Relaxed structures from a DFT study of a Si vacancy near the interface of HfO2/SiO2 on Si0.75Ge0.25(001) strained to Si

They can include metastable forms and reference structures, such as a clean host or a free molecule. Learned potentials proposed many of the starting structures, and made any amorphous part.

A periodic cell (Ge22H4Hf33O130Si99, charge -2), relaxed in r2SCAN:
288
Lattice="10.8885 0 0 0 10.8885 0 1.0626 -0.3853 38.1647" pbc="T T T"
O 2.871 2.731 0.053
O 8.353 8.092 0.107
Si 4.071 3.833 0.247
Si 9.502 9.244 0.229
Si 1.621 1.722 0.347
Si 2.026 7.039 0.318
Si 4.099 9.361 0.316
Si 7.238 6.952 0.429
Si 7.521 1.776 0.513
Si 9.161 3.544 0.51
Si 0.273 8.114 1.53
Ge 2.853 0.029 1.575
Si 5.698 2.743 1.637
Si 8.53 0.019 1.658
Si 3.091 5.478 1.659
Ge 5.622 8.149 1.658
Ge 0.094 2.731 1.781
Ge 8.334 5.361 1.77
Si 4.322 1.345 2.981
Ge 1.582 4.183 3.028
Si 9.846 6.763 3.005
Si 1.551 9.49 3.011
Ge 7.051 9.576 3.01
Si 4.368 6.769 3.137
Si 9.79 1.266 3.194
Si 6.943 4.053 3.171
Si 5.643 0.002 4.418
Ge 2.958 2.712 4.395
Ge 8.433 8.126 4.396
Si 2.952 8.164 4.41
Si 8.368 2.667 4.473
Si 0.248 5.485 4.486
Si 0.277 10.817 4.497
Si 5.679 5.437 4.551
Si 1.611 1.338 5.833
Si 7.006 1.306 5.817
Si 4.284 4.074 5.83
Si 9.751 4.076 5.811
Si 1.634 6.821 5.822
Si 4.325 9.503 5.826
Si 9.771 9.496 5.818
Si 7.068 6.794 5.872
Si 2.991 0.011 7.199
Si 0.23 2.71 7.178
Ge 5.63 2.674 7.18
Si 8.432 5.442 7.226
Ge 0.222 8.127 7.201
Si 5.697 8.148 7.245
Ge 8.366 10.806 7.232
Ge 2.998 5.469 7.261
Si 9.759 1.347 8.548
Si 4.315 1.323 8.633
Si 1.569 4.079 8.568
Ge 6.981 4.095 8.581
Si 9.753 6.807 8.632
Ge 1.611 9.538 8.591
Si 4.463 6.756 8.71
Si 7.065 9.395 8.711
Si 11.049 -0.008 9.936
Si 2.954 2.775 9.925
Si 11.104 5.425 9.948
Si 5.711 -0.039 9.978
Ge 8.383 2.694 9.956
Ge 3.01 8.139 10.003
Si 5.877 5.478 10.188
Si 8.363 7.964 10.16
Si 1.493 1.445 11.163
Si 4.314 4.12 11.343
Si 9.463 4.366 11.251
Si 1.542 6.809 11.345
Si 9.687 9.536 11.343
Si 6.991 1.344 11.399
Si 4.443 9.469 11.365
Si 7.72 6.158 11.945
Ge 2.933 0.093 12.514
Ge 10.904 2.81 12.517
Si 5.627 2.741 12.743
Si 2.976 5.547 12.709
Ge 5.868 7.98 12.749
Si 11.045 8.181 12.697
Si 8.315 -0.023 12.801
Si 9.385 6.855 13.745
Ge 7.002 4.371 13.837
Ge 1.467 4.163 13.879
Si 1.578 9.617 13.883
Si 4.233 1.377 14.059
Si 9.689 1.394 14.062
Si 4.212 6.955 14.2
Ge 6.961 9.555 14.352
Si 10.665 5.344 15.007
Si 2.565 2.562 15.189
Si 8.585 3.127 15.188
Si 0.486 0.241 15.281
Si 3.212 8.807 15.34
Si 5.819 5.774 15.406
Si 4.987 10.47 15.395
Si 8.187 7.856 15.555
O 1.521 1.427 15.751
O 9.717 4.195 15.763
O 7 6.791 15.938
H 11.294 6.176 16.069
O 7.913 2.455 16.546
O 3.054 3.33 16.552
O 11.143 10.311 16.712
H 5.207 0.007 16.814
O 5.188 5.283 16.849
O 2.43 8.679 16.834
O 8.897 8.076 17.059
Si 1.228 9.402 17.649
Si 7.799 2.747 18.116
Si 2.559 3.422 18.072
O 1.029 4.004 18.169
O 10.004 5.938 18.179
Si 5.268 4.66 18.304
Si 9.757 7.531 18.307
O 6.386 3.494 18.382
O 11.176 8.302 18.39
O 9.191 3.47 18.598
O 2.648 1.956 18.739
Si 10.465 4.493 18.737
O 3.752 4.284 18.795
O 1.919 10.294 18.831
O 7.582 1.401 18.986
O 5.862 5.667 19.454
Si 2.027 0.793 19.638
O 8.977 7.772 19.769
O 11.413 1.309 20.03
O 6.665 10.074 20.107
Si 7.532 0.556 20.342
O 10.7 4.685 20.334
O 9.103 0.239 20.672
Si 6.359 5.205 20.924
O 2.889 0.605 21.003
Si 10.38 1.042 21.208
O 7.811 4.558 21.21
Si 9.181 7.999 21.355
Hf 5.998 8.789 21.408
O 5.273 4.162 21.578
O 7.014 1.263 21.707
O 6.361 6.658 21.679
O 3.242 5.769 21.812
O 10.34 8.957 21.771
Hf 9.704 4.473 21.935
O 10.021 2.421 22.067
O 4.152 8.24 22.063
O 9.313 6.585 22.216
O 7.834 8.568 22.192
O 2.824 3.162 22.31
Si 3.877 4.373 22.327
O 1.548 7.711 22.298
O 11.073 0.297 22.479
Si 3.008 7.192 22.522
O 5.419 10.262 22.689
Hf 3.111 1.044 22.896
O 11.276 4.822 23.283
Hf 0.69 9.246 23.27
O 2.59 9.968 23.429
Hf 7.57 6.627 23.465
Hf 6.567 0.869 23.607
O 4.876 1.945 23.695
O 1.582 1.829 23.888
O 3.835 4.599 23.991
O 6.458 4.999 23.972
Hf 10.428 1.553 24.095
O 8.395 1.978 24.13
O 8.847 4.869 24.102
O 3.336 7.203 24.197
O 5.877 7.605 24.214
Hf 4.45 9.195 24.247
Hf 1.835 3.841 24.308
O 11.456 7.838 24.807
Hf 10.42 6.04 24.863
O 8.72 7.454 24.927
O 10.633 10.613 24.877
O 6.222 10.165 25.003
Hf 5.032 5.919 25.133
O 3.711 0.337 25.214
Hf 7.496 3.605 25.154
O 10.987 3.079 25.404
O 1.37 5.488 25.604
O 6.564 1.679 25.654
Hf 4.53 2.191 25.838
O 2.709 3.019 26.04
O 5.58 4.009 26.088
Hf 2.153 7.322 26.149
O 3.713 8.775 26.162
O 6.696 6.271 26.479
O 3.751 6.023 26.655
O 9.785 6 26.747
O 8.606 9.769 26.657
Hf 6.824 -0.234 26.864
Hf 8.297 7.583 26.919
Hf 10.526 10.42 26.929
O 1.458 0.776 26.997
O 7.991 3.753 27.049
O 1.283 9.122 27.015
Hf 3.027 10.473 27.046
O 9.925 1.45 27.177
Hf 0.942 2.717 27.295
O 4.691 0.905 27.492
O 6.484 8.84 27.691
Hf 6.509 4.913 28.04
O 1.943 6.906 28.214
O 9.972 7.946 28.164
O 7.262 1.139 28.311
O 10.388 3.914 28.34
Hf 8.877 2.493 28.52
O 2.238 3.796 28.461
O 4.903 3.684 28.624
Hf 3.38 5.476 28.642
O 8.025 6.168 28.696
Hf 9.957 5.855 28.892
O 5.224 6.402 28.989
O 2.778 9.719 29.016
O 10.623 10.334 29.017
Hf 0.833 8.509 29.125
Hf 5.598 1.878 29.346
O 0.926 1.87 29.495
O 7.303 3.464 29.549
Hf 5.765 8.341 29.528
O 5.415 10.499 29.814
O 3.726 1.508 30.033
Hf 2.361 2.974 30.343
O 11.069 6.932 30.254
O 9.278 1.869 30.41
O 2.902 5.114 30.526
O 7.38 8.206 30.507
Hf 10.904 0.487 30.729
Hf 3.609 10.365 30.672
O 9.545 4.654 30.884
O 4.412 8.475 31.033
O 0.916 9.354 31.034
O 5.854 2.499 31.384
Hf 7.933 3.236 31.545
O 1.949 0.846 31.746
O 1.061 3.679 31.801
Si 10.58 4.491 32.107
Si 7.715 8.396 32.078
O 3.512 3.378 32.21
O 7.08 4.92 32.222
O 9.177 7.833 32.332
Hf 11.17 7.864 32.303
O 9.886 0.089 32.419
O 2.399 7.205 32.405
O 7.471 9.943 32.453
Hf 2.518 5.175 32.615
Si 4.838 2.594 32.665
O 7.81 1.693 32.764
O 11.239 5.805 32.765
O 3.21 9.827 32.845
O 6.51 7.581 32.898
O 4.262 1.104 33.01
Si 8.414 0.237 33.072
Si 2.748 0.467 33.139
O 4.733 5.937 33.083
Hf 4.057 7.942 33.116
O 9.762 3.571 33.202
Si 6.383 5.929 33.243
O 5.444 3.303 33.999
O 11.187 8.711 34.087
O 1.927 0.767 34.455
O 2.456 5.181 34.568
O 8.27 0.051 34.69
O 7.19 5.83 34.654
Si 9.986 3.416 34.875
O 3.421 7.59 34.96
O 11.516 2.866 35.195
O 8.788 2.486 35.39
O 9.643 4.899 35.396
O 9.261 7.451 35.382
O 3.493 2.523 35.457
Si 5.122 2.777 35.538
Si 10.758 8.121 35.53
O 6.2 1.538 35.64
Si 1.963 1.941 35.594
Si 8.494 6.042 35.626
Si 2.448 6.426 35.607
Si 7.813 1.218 35.718
O 11.823 6.947 35.844
O 5.462 3.76 36.786
O 10.833 9.18 36.779
O 1.877 1.245 37.044
O 2.854 5.855 37.066
O 7.891 5.951 37.121
O 8.14 0.756 37.212
H 10.691 3.582 37.337
H 5.812 9.551 37.268
O 4.053 7.879 37.973

A periodic cell (Ge22H4Hf33O130Si99, charge -1, net moment 1 μB), relaxed in r2SCAN:
288
Lattice="10.8885 0 0 0 10.8885 0 1.0626 -0.3853 38.1647" pbc="T T T"
O 2.872 2.743 0.08
O 8.347 8.11 0.133
Si 4.075 3.842 0.246
Si 9.506 9.254 0.225
Si 1.622 1.731 0.349
Si 2.03 7.047 0.312
Si 4.104 9.374 0.321
Si 7.238 6.962 0.43
Si 7.527 1.786 0.509
Si 9.169 3.554 0.514
Si 0.276 8.123 1.527
Ge 2.855 0.04 1.58
Si 5.703 2.754 1.637
Si 8.536 0.032 1.659
Si 3.095 5.489 1.659
Ge 5.622 8.161 1.667
Ge 0.097 2.737 1.791
Ge 8.338 5.371 1.771
Si 4.326 1.357 2.98
Ge 1.588 4.194 3.03
Si 9.851 6.774 3.003
Si 1.55 9.5 3.01
Ge 7.054 9.594 3.012
Si 4.364 6.781 3.142
Si 9.791 1.274 3.201
Si 6.945 4.066 3.169
Si 5.647 0.021 4.423
Ge 2.965 2.723 4.397
Ge 8.437 8.137 4.391
Si 2.946 8.176 4.414
Si 8.372 2.685 4.472
Si 5.682 5.449 4.549
Si 0.251 5.496 4.487
Si 0.28 10.823 4.503
Si 7.012 1.333 5.821
Si 1.612 1.351 5.832
Si 4.297 4.084 5.833
Si 9.754 4.09 5.812
Si 1.631 6.829 5.832
Si 4.322 9.519 5.82
Si 9.776 9.494 5.82
Si 7.07 6.807 5.867
Ge 8.38 -0.057 7.213
Si 2.992 0.027 7.196
Si 0.231 2.726 7.179
Ge 5.647 2.704 7.203
Si 8.434 5.458 7.227
Ge 0.211 8.123 7.222
Si 5.696 8.163 7.231
Ge 3.002 5.471 7.258
Si 9.763 1.361 8.546
Si 4.313 1.347 8.626
Si 1.566 4.092 8.571
Ge 7.013 4.122 8.617
Ge 1.608 9.55 8.58
Si 4.455 6.78 8.696
Si 9.735 6.798 8.662
Si 7.049 9.447 8.67
Si 11.062 0.008 9.929
Si 2.96 2.788 9.924
Si 5.707 -0.013 9.968
Ge 8.379 2.681 9.985
Si 11.109 5.428 9.976
Ge 2.997 8.145 9.993
Si 8.362 8.067 10.124
Si 5.833 5.481 10.197
Si 1.566 1.392 11.164
Si 9.666 4.15 11.304
Si 4.427 9.49 11.331
Si 6.978 1.342 11.416
Si 4.303 4.112 11.376
Si 1.545 6.82 11.35
Si 9.706 9.569 11.351
Si 7.407 6.569 11.861
Ge 2.955 0.052 12.539
Ge 11.031 2.678 12.579
Si 2.958 5.547 12.717
Si 11.033 8.176 12.693
Si 8.317 -0.017 12.807
Si 5.614 2.727 12.765
Ge 5.754 8.115 12.828
Si 9.287 6.833 13.595
Ge 6.991 4.367 13.804
Ge 1.471 4.169 13.919
Si 1.562 9.607 13.897
Si 4.216 1.371 14.075
Si 9.69 1.369 14.09
Si 4.181 6.936 14.223
Ge 6.968 9.598 14.39
Si 10.568 5.341 14.9
Si 2.562 2.561 15.226
Si 8.548 3.108 15.175
Si 0.479 0.227 15.31
Si 5.801 5.745 15.412
Si 3.199 8.802 15.356
Si 4.973 10.477 15.428
Si 8.172 7.826 15.526
O 9.664 4.211 15.712
O 1.506 1.426 15.756
H 11.119 6.303 15.895
O 6.965 6.796 15.908
O 7.916 2.417 16.532
O 3.08 3.294 16.583
O 11.15 10.292 16.727
H 5.201 0 16.846
O 2.433 8.663 16.841
O 5.162 5.294 16.856
O 8.934 8.019 16.995
Si 1.234 9.386 17.673
Si 7.795 2.728 18.107
Si 2.566 3.396 18.104
O 10.031 5.908 18.142
O 1.033 3.972 18.159
O 6.384 3.488 18.327
Si 5.265 4.652 18.31
Si 9.764 7.495 18.287
O 11.177 8.274 18.378
O 9.193 3.452 18.564
Si 10.47 4.467 18.736
O 2.66 1.931 18.763
O 3.754 4.274 18.808
O 1.927 10.276 18.843
O 7.558 1.394 18.981
O 5.876 5.648 19.45
Si 2.033 0.77 19.669
O 8.972 7.746 19.733
O 11.417 1.286 20.038
O 6.653 10.065 20.098
Si 7.523 0.544 20.341
O 10.696 4.667 20.324
O 9.099 0.232 20.642
Si 6.367 5.196 20.93
O 2.891 0.576 21.026
Si 10.368 1.027 21.209
O 7.816 4.541 21.197
Si 9.187 7.987 21.326
Hf 5.998 8.788 21.418
O 5.279 4.153 21.576
O 7.017 1.248 21.709
O 6.369 6.654 21.671
O 10.363 8.934 21.717
O 3.25 5.756 21.81
Hf 9.706 4.462 21.941
O 10.016 2.411 22.059
O 4.151 8.231 22.051
O 9.31 6.575 22.19
O 7.85 8.567 22.169
O 2.836 3.147 22.314
Si 3.885 4.361 22.331
O 1.55 7.691 22.295
O 11.038 0.274 22.485
Si 3.013 7.18 22.519
O 5.411 10.261 22.693
Hf 3.121 1.031 22.923
O 11.281 4.814 23.277
Hf 0.684 9.227 23.256
O 2.578 9.95 23.433
Hf 7.579 6.629 23.461
Hf 6.57 0.864 23.616
O 4.887 1.948 23.703
O 1.575 1.816 23.878
O 3.84 4.593 23.993
O 6.466 5.001 23.966
Hf 10.424 1.539 24.1
O 8.394 1.976 24.126
O 8.853 4.864 24.088
O 3.344 7.197 24.193
O 5.883 7.607 24.2
Hf 4.448 9.187 24.248
Hf 1.837 3.831 24.306
O 11.457 7.826 24.8
Hf 10.425 6.028 24.867
O 8.727 7.448 24.922
O 10.632 10.601 24.879
O 6.22 10.162 25.006
Hf 5.038 5.918 25.13
O 3.708 0.338 25.198
Hf 7.498 3.602 25.153
O 10.99 3.075 25.402
O 1.376 5.479 25.601
O 6.571 1.676 25.66
Hf 4.537 2.192 25.844
O 2.711 3.009 26.035
O 5.584 4.008 26.081
Hf 2.155 7.316 26.146
O 3.715 8.772 26.159
O 6.7 6.269 26.475
O 3.756 6.021 26.653
O 9.787 5.993 26.747
O 8.605 9.763 26.657
Hf 6.823 -0.24 26.869
Hf 8.3 7.58 26.917
Hf 10.525 10.414 26.93
O 1.457 0.772 26.996
O 7.994 3.75 27.047
O 1.284 9.116 27.011
Hf 3.025 10.47 27.04
O 9.925 1.446 27.175
Hf 0.942 2.713 27.294
O 4.691 0.894 27.487
O 6.487 8.831 27.693
Hf 6.511 4.911 28.039
O 1.942 6.899 28.211
O 9.976 7.942 28.16
O 7.262 1.134 28.315
O 10.39 3.909 28.343
Hf 8.877 2.489 28.519
O 2.242 3.789 28.46
O 4.907 3.674 28.616
Hf 3.381 5.471 28.639
O 8.028 6.166 28.695
Hf 9.96 5.852 28.892
O 5.226 6.395 28.99
O 2.78 9.714 29.008
O 10.625 10.329 29.019
Hf 0.837 8.507 29.122
Hf 5.6 1.873 29.348
O 0.929 1.866 29.497
O 7.305 3.462 29.55
Hf 5.769 8.336 29.529
O 5.412 10.492 29.811
O 3.729 1.504 30.037
Hf 2.363 2.97 30.344
O 11.069 6.934 30.257
O 9.278 1.867 30.412
O 2.904 5.112 30.525
O 7.383 8.206 30.512
Hf 10.905 0.485 30.729
Hf 3.605 10.359 30.667
O 9.548 4.652 30.889
O 4.412 8.471 31.035
O 0.929 9.354 31.032
O 5.859 2.495 31.387
Hf 7.936 3.235 31.542
O 1.953 0.848 31.751
O 1.066 3.68 31.805
Si 10.585 4.493 32.11
Si 7.718 8.399 32.081
O 3.517 3.38 32.212
O 7.085 4.918 32.23
O 9.181 7.839 32.339
Hf 11.173 7.865 32.297
O 9.891 0.086 32.423
O 2.403 7.206 32.408
O 7.473 9.946 32.46
Hf 2.524 5.177 32.612
Si 4.842 2.595 32.666
O 7.819 1.698 32.775
O 11.244 5.808 32.767
O 3.216 9.83 32.848
O 6.514 7.582 32.902
O 4.266 1.11 33.026
Si 8.42 0.239 33.074
Si 2.753 0.468 33.142
O 4.737 5.938 33.089
Hf 4.062 7.944 33.112
O 9.771 3.575 33.212
Si 6.387 5.93 33.246
O 5.447 3.306 34.004
O 11.196 8.707 34.09
O 1.934 0.77 34.462
O 2.456 5.183 34.571
O 8.277 0.053 34.696
O 7.194 5.832 34.661
Si 9.992 3.421 34.878
O 3.426 7.594 34.965
O 11.521 2.871 35.212
O 8.799 2.49 35.406
O 9.647 4.9 35.413
O 9.267 7.454 35.397
O 3.499 2.526 35.477
Si 5.127 2.78 35.538
Si 10.766 8.121 35.529
Si 1.968 1.944 35.596
Si 8.498 6.045 35.627
Si 2.454 6.43 35.602
Si 7.82 1.222 35.718
O 6.207 1.546 35.654
O 11.831 6.953 35.865
O 5.465 3.764 36.793
O 10.835 9.184 36.783
O 1.879 1.251 37.054
O 2.865 5.86 37.068
O 7.894 5.96 37.129
O 8.145 0.76 37.218
H 5.822 9.567 37.281
H 10.717 3.6 37.352
O 4.056 7.892 37.986

A periodic cell (Ge22H4Hf33O130Si99), relaxed in r2SCAN:
288
Lattice="10.8885 0 0 0 10.8885 0 1.0626 -0.3853 38.1647" pbc="T T T"
O 2.859 2.726 0.092
O 8.328 8.097 0.146
Si 4.063 3.825 0.243
Si 9.492 9.233 0.225
Si 1.607 1.713 0.337
Si 2.012 7.02 0.307
Si 4.085 9.351 0.3
Si 7.22 6.944 0.418
Si 7.513 1.762 0.5
Si 9.152 3.528 0.502
Si 0.256 8.091 1.519
Ge 2.834 0.015 1.556
Si 5.686 2.728 1.625
Ge 5.599 8.137 1.648
Si 8.52 0.009 1.652
Ge 8.312 5.345 1.748
Si 3.077 5.464 1.655
Ge 0.076 2.709 1.778
Si 4.302 1.328 2.955
Ge 1.564 4.166 3.013
Si 9.822 6.735 2.98
Si 1.531 9.475 2.987
Ge 7.03 9.567 2.989
Si 6.923 4.044 3.149
Si 4.344 6.761 3.126
Si 9.774 1.248 3.189
Si 5.617 -0.01 4.393
Ge 2.933 2.686 4.371
Si 8.351 2.665 4.442
Ge 8.41 8.101 4.359
Si 2.92 8.15 4.388
Si 5.654 5.42 4.529
Si 0.211 5.453 4.463
Si 0.261 10.79 4.483
Si 1.59 1.314 5.817
Si 6.984 1.314 5.769
Si 9.736 4.037 5.804
Si 4.259 4.052 5.798
Si 1.581 6.802 5.782
Si 7.048 6.774 5.839
Si 4.291 9.494 5.792
Si 9.749 9.454 5.784
Ge 8.355 10.814 7.141
Si 2.963 -0.011 7.181
Si 0.199 2.657 7.183
Ge 5.612 2.663 7.153
Ge 2.919 5.424 7.191
Si 8.414 5.421 7.193
Si 5.663 8.132 7.186
Ge 11.079 8.096 7.194
Si 9.738 1.256 8.546
Si 4.292 1.318 8.595
Si 1.523 4.051 8.553
Ge 6.994 4.063 8.552
Si 4.337 6.761 8.583
Si 9.728 6.752 8.623
Ge 1.572 9.521 8.573
Si 7.012 9.471 8.585
Si 5.677 -0.044 9.942
Ge 8.332 2.587 9.916
Si 2.929 2.738 9.89
Si 11.022 -0.1 9.986
Si 5.666 5.417 9.997
Si 11.09 5.393 9.969
Ge 2.961 8.116 9.972
Si 8.383 8.146 9.983
Si 1.561 1.33 11.142
Si 9.671 3.993 11.226
Si 4.275 4.057 11.343
Si 4.377 9.488 11.315
Si 6.987 1.256 11.401
Si 1.549 6.774 11.351
Si 7.071 6.767 11.352
Si 9.728 9.393 11.493
Ge 2.913 0.007 12.527
Ge 11.084 2.637 12.542
Si 5.571 2.632 12.704
Si 8.364 5.307 12.652
Si 2.968 5.496 12.703
Si 8.367 -0.046 12.834
Ge 5.707 8.122 12.779
Si 11.036 7.896 12.889
Ge 1.356 4.278 13.92
Si 1.538 9.536 13.894
Si 4.147 1.359 14.058
Si 9.742 1.391 14.087
Ge 6.842 4.077 14.076
Si 10.153 5.633 14.192
Si 4.179 6.92 14.202
Ge 7.017 9.514 14.355
H 9.342 7.143 15.101
Si 2.482 2.627 15.236
Si 8.675 3.153 15.232
Si 0.492 0.207 15.305
O 9.603 4.538 15.397
Si 5.763 5.759 15.448
Si 3.191 8.791 15.365
Si 4.99 10.452 15.408
O 1.498 1.429 15.748
Si 8.156 7.836 15.81
O 7.012 6.711 15.924
O 3.05 3.345 16.575
O 8.31 2.431 16.651
O 11.166 10.289 16.727
H 5.254 -0.028 16.819
O 2.429 8.652 16.85
O 5.101 5.367 16.883
O 8.765 8.128 17.294
Si 1.255 9.412 17.699
Si 2.619 3.419 18.131
O 6.522 3.579 18.127
O 10.117 5.991 18.123
Si 7.945 2.808 18.178
O 1.115 4.053 18.252
Si 5.343 4.669 18.309
Si 9.777 7.544 18.436
O 11.172 8.35 18.436
O 2.693 1.933 18.732
O 9.29 3.572 18.701
O 3.862 4.22 18.824
Si 10.568 4.592 18.828
O 1.98 10.305 18.836
O 7.593 1.519 19.071
O 5.963 5.632 19.46
Si 2.085 0.794 19.682
O 9.018 7.712 19.878
O 0.584 1.315 20.047
O 6.715 10.118 20.133
Si 7.578 0.599 20.396
O 10.775 4.861 20.4
O 9.158 0.282 20.653
O 2.954 0.609 21.027
Si 6.424 5.236 20.969
Si 10.429 1.072 21.23
O 7.874 4.585 21.232
Si 9.227 8.021 21.455
Hf 6.044 8.84 21.462
O 5.325 4.198 21.599
O 6.428 6.702 21.684
O 7.076 1.284 21.766
O 3.288 5.791 21.823
O 10.395 8.996 21.779
Hf 9.757 4.508 21.994
O 10.076 2.464 22.061
O 4.2 8.259 22.056
O 2.887 3.173 22.316
Si 3.923 4.397 22.349
O 9.368 6.621 22.317
O 1.594 7.741 22.306
O 7.881 8.613 22.257
O 11.103 0.324 22.503
Si 3.054 7.218 22.534
O 5.439 10.305 22.725
Hf 3.176 1.068 22.938
O 11.327 4.842 23.314
Hf 0.74 9.269 23.298
O 2.632 9.99 23.447
Hf 7.6 6.661 23.525
Hf 6.614 0.887 23.669
O 4.929 1.978 23.739
O 1.632 1.849 23.901
O 3.872 4.626 24.008
O 6.498 5.025 23.989
Hf 10.474 1.57 24.127
O 8.891 4.878 24.123
O 8.444 1.999 24.154
O 3.377 7.233 24.209
O 5.908 7.634 24.233
Hf 1.883 3.86 24.343
Hf 4.479 9.223 24.288
O 11.497 7.856 24.822
Hf 10.456 6.061 24.896
O 10.677 10.63 24.897
O 8.758 7.474 24.971
O 6.262 10.178 25.035
O 3.753 0.354 25.229
Hf 7.534 3.623 25.18
Hf 5.066 5.939 25.157
O 11.033 3.095 25.426
O 1.408 5.506 25.631
O 6.613 1.693 25.693
Hf 4.573 2.21 25.883
O 2.752 3.034 26.064
O 5.617 4.026 26.098
Hf 2.188 7.338 26.175
O 3.749 8.792 26.191
O 6.732 6.28 26.493
O 3.785 6.039 26.674
O 8.641 9.781 26.687
O 9.825 6.01 26.775
Hf 6.858 -0.232 26.905
O 1.493 0.79 27.013
Hf 8.328 7.597 26.962
O 1.312 9.132 27.036
Hf 10.558 10.436 26.952
O 8.026 3.765 27.072
Hf 3.056 10.487 27.075
O 9.957 1.466 27.192
Hf 0.971 2.728 27.322
O 4.728 0.903 27.516
O 6.524 8.835 27.717
Hf 6.539 4.921 28.059
O 1.976 6.917 28.237
O 10 7.951 28.198
O 7.297 1.142 28.344
O 10.419 3.92 28.366
Hf 8.907 2.501 28.543
O 2.27 3.8 28.483
O 4.933 3.677 28.621
Hf 3.407 5.481 28.66
O 8.053 6.174 28.717
Hf 9.986 5.859 28.919
O 5.252 6.399 29.008
O 2.803 9.729 29.036
O 10.652 10.343 29.034
Hf 0.861 8.516 29.146
Hf 5.628 1.885 29.366
O 0.95 1.874 29.51
Hf 5.79 8.339 29.549
O 7.326 3.469 29.568
O 5.442 10.494 29.827
O 3.756 1.512 30.054
O 11.101 6.935 30.281
O 9.303 1.879 30.436
Hf 2.385 2.973 30.36
O 2.933 5.115 30.544
O 7.404 8.197 30.526
Hf 10.926 0.492 30.748
Hf 3.64 10.369 30.688
O 9.562 4.663 30.903
O 4.433 8.474 31.054
O 0.935 9.361 31.054
O 5.876 2.502 31.403
Hf 7.954 3.239 31.56
O 1.972 0.853 31.76
O 1.08 3.687 31.814
Si 10.599 4.498 32.122
Si 7.731 8.397 32.096
O 3.526 3.377 32.23
O 7.094 4.922 32.233
Hf 11.184 7.865 32.309
O 9.904 0.088 32.436
O 2.413 7.21 32.423
O 9.192 7.836 32.362
O 7.484 9.946 32.461
Hf 2.535 5.18 32.62
Si 4.854 2.595 32.676
O 7.829 1.698 32.79
O 11.254 5.809 32.789
O 6.522 7.584 32.916
O 3.23 9.83 32.864
O 4.282 1.109 33.038
Si 8.43 0.236 33.077
O 4.743 5.938 33.096
Hf 4.072 7.945 33.127
Si 2.767 0.469 33.151
O 9.777 3.574 33.217
Si 6.392 5.931 33.247
O 5.456 3.308 34.015
O 11.208 8.708 34.106
O 1.937 0.768 34.465
O 2.461 5.169 34.579
O 8.281 0.042 34.699
O 7.197 5.824 34.663
Si 9.993 3.413 34.88
O 3.434 7.582 34.983
O 11.522 2.868 35.219
O 8.803 2.481 35.417
O 9.649 4.891 35.423
O 9.272 7.444 35.408
O 3.501 2.52 35.49
Si 5.129 2.773 35.54
Si 10.771 8.111 35.534
Si 1.968 1.943 35.593
Si 8.5 6.036 35.623
Si 2.457 6.417 35.605
Si 7.82 1.212 35.713
O 6.208 1.539 35.661
O 11.837 6.946 35.881
O 5.46 3.753 36.803
O 10.83 9.172 36.794
O 1.869 1.242 37.05
O 2.857 5.828 37.071
O 7.883 5.947 37.122
O 8.136 0.737 37.215
H 10.71 3.578 37.347
H 5.803 9.539 37.26
O 4.032 7.869 37.988
